Relaxed surfaces of RuIrF6 (R-3)

Miller indices refer to the conventional cell with roughly a = 5.0 Å, c = 13.7 Å. A slab's termination, or an adsorbate's site, needn't be the most stable one. Unless it was free, the lattice is the bulk crystal's, which may come from another functional.

A (01-12) slab (12 F, 2 Ir and 2 Ru atoms, net moment 2 μB), relaxed in r2SCAN:
16
Lattice="4.9677 0 0 0 5.3854 0 0 0 21.6921" pbc="T T F"
F 4.266 0.461 7.232
F 0.824 2.467 8.321
F 1.642 5.165 8.335
Ru 4.964 0.743 8.905
Ir 2.482 3.442 8.934
F 3.342 1.712 9.511
F 4.151 4.415 9.519
F 0.781 1.026 10.618
F 1.703 3.675 11.074
F 3.3 0.285 12.173
F 4.11 2.989 12.181
Ir 0.002 1.259 12.759
Ru 2.487 3.958 12.787
F 1.66 2.233 13.371
F 0.842 4.921 13.357
F 3.185 4.24 14.46

A (01-12) slab with H added as an adsorbate (12 F, 1 H, 2 Ir and 2 Ru atoms, net moment 3 μB), relaxed in r2SCAN with the first 9 atoms held:
17
Lattice="4.9677 0 0 0 5.3854 0 0 0 21.6921" pbc="T T F"
F 4.266 0.461 5.982
F 0.824 2.467 7.071
F 1.642 5.165 7.085
Ru 4.964 0.743 7.655
Ir 2.482 3.442 7.684
F 3.342 1.712 8.261
F 4.151 4.415 8.269
F 0.781 1.026 9.368
F 1.703 3.675 9.824
F 3.312 0.284 10.921
F 4.111 2.986 10.933
Ir 4.959 1.267 11.531
Ru 2.489 3.959 11.538
F 1.676 2.221 12.076
F 0.836 4.915 12.083
H 4.427 1.411 12.958
F 3.168 4.225 13.217

A (01-12) slab (12 F, 2 Ir and 2 Ru atoms, net moment 2 μB), relaxed in HSE06+D4 with the first 9 atoms held:
16
Lattice="4.9677 0 0 0 5.3854 0 0 0 21.6921" pbc="T T F"
F 4.266 0.461 5.982
F 0.824 2.467 7.071
F 1.642 5.165 7.085
Ru 4.964 0.743 7.655
Ir 2.482 3.442 7.684
F 3.342 1.712 8.261
F 4.151 4.415 8.269
F 0.781 1.026 9.368
F 1.703 3.675 9.824
F 3.265 0.236 10.945
F 4.045 2.968 10.96
Ir 4.923 1.24 11.529
Ru 2.441 3.936 11.537
F 1.61 2.242 12.12
F 0.821 4.898 12.097
F 3.121 4.187 13.204

A (01-12) slab with H added as an adsorbate (12 F, 1 H, 2 Ir and 2 Ru atoms, net moment 3 μB), relaxed in HSE06+D4 with the first 9 atoms held:
17
Lattice="4.9677 0 0 0 5.3854 0 0 0 21.6921" pbc="T T F"
F 4.266 0.461 5.982
F 0.824 2.467 7.071
F 1.642 5.165 7.085
Ru 4.964 0.743 7.655
Ir 2.482 3.442 7.684
F 3.342 1.712 8.261
F 4.151 4.415 8.269
F 0.781 1.026 9.368
F 1.703 3.675 9.824
F 3.305 0.223 10.919
F 4.062 2.948 10.932
Ir 4.938 1.238 11.517
Ru 2.468 3.928 11.527
F 1.638 2.224 12.06
F 0.845 4.895 12.06
H 4.411 1.37 12.942
F 3.14 4.165 13.192
